Relaxed crystal structures

SrW5Si3 (P4/nmm), relaxed in r2SCAN:
{"group": "P4/nmm", "origin": 2, "cell": {"a": 3.219, "c": 29.468}, "sites": [["Sr", "2c", 0.25, 0.25, 0.0643], ["W", "2c", 0.25, 0.25, 0.1824], ["W", "2c", 0.25, 0.25, 0.2885], ["W", "2c", 0.25, 0.25, 0.4736], ["W", "2c", 0.25, 0.25, 0.5797], ["W", "2c", 0.25, 0.25, 0.7676], ["Si", "2c", 0.25, 0.25, 0.3768], ["Si", "2c", 0.25, 0.25, 0.6702], ["Si", "2c", 0.25, 0.25, 0.862]]}

SrW5Si3 (Cmmm), relaxed in r2SCAN:
{"group": "Cmmm", "cell": {"a": 4.443, "b": 34.597, "c": 4.524}, "sites": [["W", "2a", 0, 0, 0], ["W", "2c", 0.5, 0, 0.5], ["W", "4j", 0, 0.0455, 0.5], ["W", "4i", 0, 0.4544, 0], ["W", "4i", 0, 0.0906, 0], ["W", "4j", 0, 0.4095, 0.5], ["Si", "4j", 0, 0.1269, 0.5], ["Si", "4i", 0, 0.3728, 0], ["Sr", "4i", 0, 0.1963, 0], ["Si", "4j", 0, 0.2679, 0.5]]}

SrW5Si3 (P4mm), relaxed in r2SCAN:
{"group": "P4mm", "cell": {"a": 4.51, "c": 15.473}, "sites": [["W", "2c", 0.5, 0, 0], ["W", "1a", 0, 0, 0.0994], ["W", "1b", 0.5, 0.5, 0.0962], ["Si", "2c", 0.5, 0, 0.1811], ["Si", "1a", 0, 0, 0.272], ["Si", "1b", 0.5, 0.5, 0.2715], ["W", "2c", 0.5, 0, 0.3516], ["W", "1a", 0, 0, 0.4609], ["W", "1b", 0.5, 0.5, 0.4574], ["W", "2c", 0.5, 0, 0.5542], ["Si", "1b", 0.5, 0.5, 0.6325], ["Sr", "1a", 0, 0, 0.7082], ["Sr", "1b", 0.5, 0.5, 0.8457], ["Si", "1a", 0, 0, 0.9228]]}

SrW5Si3 (Pmma), relaxed in r2SCAN:
{"group": "Pmma", "cell": {"a": 4.472, "b": 4.512, "c": 63.568}, "sites": [["Si", "2e", 0.25, 0, 0.0107], ["Sr", "2f", 0.25, 0.5, 0.9755], ["Sr", "2e", 0.25, 0, 0.0644], ["Si", "2f", 0.25, 0.5, 0.9218], ["Si", "2f", 0.25, 0.5, 0.0994], ["Sr", "2e", 0.25, 0, 0.8863], ["Sr", "2f", 0.25, 0.5, 0.1521], ["Si", "2e", 0.25, 0, 0.8302], ["W", "2e", 0.25, 0, 0.1896], ["W", "2f", 0.25, 0.5, 0.8104], ["W", "2e", 0.25, 0, 0.7868], ["W", "2f", 0.25, 0.5, 0.2125], ["W", "2e", 0.25, 0, 0.2389], ["W", "2f", 0.25, 0.5, 0.7611], ["Si", "2e", 0.25, 0, 0.7413], ["Si", "2f", 0.25, 0.5, 0.2586], ["Si", "2e", 0.25, 0, 0.2804], ["Si", "2f", 0.25, 0.5, 0.7196], ["W", "2e", 0.25, 0, 0.6997], ["W", "2f", 0.25, 0.5, 0.3003], ["W", "2e", 0.25, 0, 0.3265], ["W", "2f", 0.25, 0.5, 0.6735], ["Si", "2e", 0.25, 0, 0.654], ["Si", "2f", 0.25, 0.5, 0.346], ["Si", "2e", 0.25, 0, 0.3678], ["Si", "2f", 0.25, 0.5, 0.6322], ["W", "2e", 0.25, 0, 0.612], ["W", "2f", 0.25, 0.5, 0.388], ["W", "2e", 0.25, 0, 0.4132], ["W", "2f", 0.25, 0.5, 0.5868], ["W", "2e", 0.25, 0, 0.562], ["W", "2f", 0.25, 0.5, 0.438], ["W", "2e", 0.25, 0, 0.4625], ["W", "2f", 0.25, 0.5, 0.5375], ["W", "2e", 0.25, 0, 0.5124], ["W", "2f", 0.25, 0.5, 0.4876]]}

SrW5Si3 (Pmma), relaxed in r2SCAN:
{"group": "Pmma", "cell": {"a": 4.482, "b": 4.465, "c": 64.436}, "sites": [["Si", "2e", 0.25, 0, 0.0087], ["Sr", "2f", 0.25, 0.5, 0.9732], ["Si", "2e", 0.25, 0, 0.0447], ["Si", "2f", 0.25, 0.5, 0.0624], ["Sr", "2e", 0.25, 0, 0.9198], ["Si", "2f", 0.25, 0.5, 0.0984], ["Si", "2f", 0.25, 0.5, 0.8842], ["Sr", "2e", 0.25, 0, 0.1339], ["Si", "2f", 0.25, 0.5, 0.8479], ["Si", "2e", 0.25, 0, 0.8301], ["Sr", "2f", 0.25, 0.5, 0.1886], ["Si", "2e", 0.25, 0, 0.7911], ["W", "2e", 0.25, 0, 0.2302], ["W", "2f", 0.25, 0.5, 0.7701], ["W", "2e", 0.25, 0, 0.7459], ["W", "2f", 0.25, 0.5, 0.253], ["W", "2e", 0.25, 0, 0.279], ["W", "2f", 0.25, 0.5, 0.721], ["Si", "2e", 0.25, 0, 0.7014], ["Si", "2f", 0.25, 0.5, 0.2985], ["Si", "2e", 0.25, 0, 0.32], ["Si", "2f", 0.25, 0.5, 0.68], ["W", "2e", 0.25, 0, 0.6601], ["W", "2f", 0.25, 0.5, 0.3399], ["W", "2e", 0.25, 0, 0.365], ["W", "2f", 0.25, 0.5, 0.635], ["W", "2e", 0.25, 0, 0.6106], ["W", "2f", 0.25, 0.5, 0.3893], ["W", "2e", 0.25, 0, 0.4137], ["W", "2f", 0.25, 0.5, 0.5863], ["W", "2e", 0.25, 0, 0.5615], ["W", "2f", 0.25, 0.5, 0.4385], ["W", "2e", 0.25, 0, 0.463], ["W", "2f", 0.25, 0.5, 0.537], ["W", "2e", 0.25, 0, 0.5122], ["W", "2f", 0.25, 0.5, 0.4878]]}

SrW5Si3 (I4/mmm), relaxed in r2SCAN:
{"group": "I4/mmm", "cell": {"a": 4.511, "c": 31.505}, "sites": [["W", "2a", 0, 0, 0], ["W", "2b", 0, 0, 0.5], ["W", "8g", 0, 0.5, 0.0496], ["W", "4e", 0, 0, 0.0991], ["W", "4e", 0, 0, 0.4002], ["Si", "8g", 0, 0.5, 0.1399], ["Si", "4e", 0, 0, 0.183], ["Sr", "4e", 0, 0, 0.2897]]}

SrW5Si (I4/mmm), relaxed in r2SCAN:
{"group": "I4/mmm", "cell": {"a": 4.503, "c": 26.302}, "sites": [["W", "4c", 0, 0.5, 0], ["W", "4e", 0, 0, 0.059], ["W", "4e", 0, 0, 0.4393], ["W", "8g", 0, 0.5, 0.1171], ["Si", "4e", 0, 0, 0.1639], ["Sr", "4e", 0, 0, 0.2914]]}

SrW5Si3 (Pmma), no spin, relaxed in r2SCAN:
{"group": "Pmma", "cell": {"a": 4.476, "b": 4.519, "c": 63.521}, "sites": [["Si", "2e", 0.25, 0, 0.0107], ["Sr", "2f", 0.25, 0.5, 0.9755], ["Sr", "2e", 0.25, 0, 0.0643], ["Si", "2f", 0.25, 0.5, 0.9219], ["Si", "2f", 0.25, 0.5, 0.0994], ["Sr", "2e", 0.25, 0, 0.8868], ["Sr", "2f", 0.25, 0.5, 0.1529], ["Si", "2e", 0.25, 0, 0.8337], ["Si", "2e", 0.25, 0, 0.1879], ["Si", "2f", 0.25, 0.5, 0.8123], ["W", "2e", 0.25, 0, 0.7916], ["W", "2f", 0.25, 0.5, 0.2081], ["W", "2e", 0.25, 0, 0.2328], ["W", "2f", 0.25, 0.5, 0.7672], ["W", "2e", 0.25, 0, 0.7426], ["W", "2f", 0.25, 0.5, 0.2574], ["W", "2e", 0.25, 0, 0.2827], ["W", "2f", 0.25, 0.5, 0.7173], ["Si", "2e", 0.25, 0, 0.6973], ["Si", "2f", 0.25, 0.5, 0.3026], ["Si", "2e", 0.25, 0, 0.3245], ["Si", "2f", 0.25, 0.5, 0.6755], ["W", "2e", 0.25, 0, 0.6555], ["W", "2f", 0.25, 0.5, 0.3445], ["W", "2e", 0.25, 0, 0.3699], ["W", "2f", 0.25, 0.5, 0.6301], ["W", "2e", 0.25, 0, 0.6054], ["W", "2f", 0.25, 0.5, 0.3946], ["W", "2e", 0.25, 0, 0.4191], ["W", "2f", 0.25, 0.5, 0.5809], ["W", "2e", 0.25, 0, 0.5563], ["W", "2f", 0.25, 0.5, 0.4437], ["W", "2e", 0.25, 0, 0.4691], ["W", "2f", 0.25, 0.5, 0.5309], ["Si", "2e", 0.25, 0, 0.5109], ["Si", "2f", 0.25, 0.5, 0.4891]]}

SrW5Si3 (Pmm2), relaxed in r2SCAN:
{"group": "Pmm2", "cell": {"a": 4.476, "b": 4.519, "c": 63.525}, "sites": [["Si", "1a", 0, 0, 0.0107], ["Sr", "1d", 0.5, 0.5, 0.0245], ["Sr", "1a", 0, 0, 0.0643], ["Si", "1d", 0.5, 0.5, 0.078], ["Si", "1b", 0, 0.5, 0.0994], ["Sr", "1c", 0.5, 0, 0.1132], ["Sr", "1b", 0, 0.5, 0.1529], ["Si", "1c", 0.5, 0, 0.1663], ["Si", "1a", 0, 0, 0.1878], ["Si", "1d", 0.5, 0.5, 0.1877], ["W", "1b", 0, 0.5, 0.208], ["W", "1c", 0.5, 0, 0.2083], ["W", "1a", 0, 0, 0.2328], ["W", "1d", 0.5, 0.5, 0.2327], ["W", "1b", 0, 0.5, 0.2573], ["W", "1c", 0.5, 0, 0.2573], ["W", "1a", 0, 0, 0.2826], ["W", "1d", 0.5, 0.5, 0.2826], ["Si", "1b", 0, 0.5, 0.3025], ["Si", "1c", 0.5, 0, 0.3026], ["Si", "1a", 0, 0, 0.3244], ["Si", "1d", 0.5, 0.5, 0.3244], ["W", "1b", 0, 0.5, 0.3444], ["W", "1c", 0.5, 0, 0.3444], ["W", "1a", 0, 0, 0.3697], ["W", "1d", 0.5, 0.5, 0.3697], ["W", "1b", 0, 0.5, 0.3941], ["W", "1c", 0.5, 0, 0.3941], ["W", "1a", 0, 0, 0.4194], ["W", "1d", 0.5, 0.5, 0.4194], ["Si", "1b", 0, 0.5, 0.4394], ["Si", "1c", 0.5, 0, 0.4394], ["Si", "1a", 0, 0, 0.4612], ["Si", "1d", 0.5, 0.5, 0.4612], ["W", "1b", 0, 0.5, 0.4811], ["W", "1c", 0.5, 0, 0.4811], ["W", "1a", 0, 0, 0.5065], ["W", "1d", 0.5, 0.5, 0.5065], ["W", "1b", 0, 0.5, 0.5312], ["W", "1c", 0.5, 0, 0.5312], ["W", "1a", 0, 0, 0.5558], ["W", "1d", 0.5, 0.5, 0.5558], ["W", "1b", 0, 0.5, 0.5809], ["W", "1c", 0.5, 0, 0.5809], ["W", "1a", 0, 0, 0.6055], ["W", "1d", 0.5, 0.5, 0.6055], ["W", "1b", 0, 0.5, 0.6303], ["W", "1c", 0.5, 0, 0.6303], ["W", "1a", 0, 0, 0.6556], ["W", "1d", 0.5, 0.5, 0.6556], ["Si", "1b", 0, 0.5, 0.6755], ["Si", "1c", 0.5, 0, 0.6755], ["Si", "1a", 0, 0, 0.6974], ["Si", "1d", 0.5, 0.5, 0.6975], ["W", "1b", 0, 0.5, 0.7174], ["W", "1c", 0.5, 0, 0.7174], ["W", "1a", 0, 0, 0.7426], ["W", "1d", 0.5, 0.5, 0.7427], ["W", "1b", 0, 0.5, 0.7673], ["W", "1c", 0.5, 0, 0.7672], ["W", "1a", 0, 0, 0.7917], ["W", "1d", 0.5, 0.5, 0.792], ["Si", "1b", 0, 0.5, 0.8123], ["Si", "1c", 0.5, 0, 0.8122], ["Si", "1a", 0, 0, 0.8337], ["Sr", "1d", 0.5, 0.5, 0.8471], ["Sr", "1a", 0, 0, 0.8868], ["Si", "1d", 0.5, 0.5, 0.9006], ["Si", "1b", 0, 0.5, 0.922], ["Sr", "1c", 0.5, 0, 0.9357], ["Sr", "1b", 0, 0.5, 0.9755], ["Si", "1c", 0.5, 0, 0.9893]]}

SrW5Si3 (Imma), relaxed in r2SCAN:
{"group": "Imma", "cell": {"a": 4.465, "b": 4.491, "c": 64.284}, "sites": [["Sr", "4e", 0, 0.25, 0.1859], ["Sr", "4e", 0, 0.25, 0.7256], ["W", "4e", 0, 0.25, 0.0368], ["W", "4e", 0, 0.25, 0.0864], ["W", "4e", 0, 0.25, 0.3534], ["W", "4e", 0, 0.25, 0.4385], ["W", "4e", 0, 0.25, 0.4875], ["W", "4e", 0, 0.25, 0.5368], ["W", "4e", 0, 0.25, 0.5861], ["W", "4e", 0, 0.25, 0.8534], ["W", "4e", 0, 0.25, 0.9386], ["W", "4e", 0, 0.25, 0.9876], ["Si", "4e", 0, 0.25, 0.1289], ["Si", "4e", 0, 0.25, 0.2394], ["Si", "4e", 0, 0.25, 0.3934], ["Si", "4e", 0, 0.25, 0.6273], ["Si", "4e", 0, 0.25, 0.6689], ["Si", "4e", 0, 0.25, 0.8934]]}
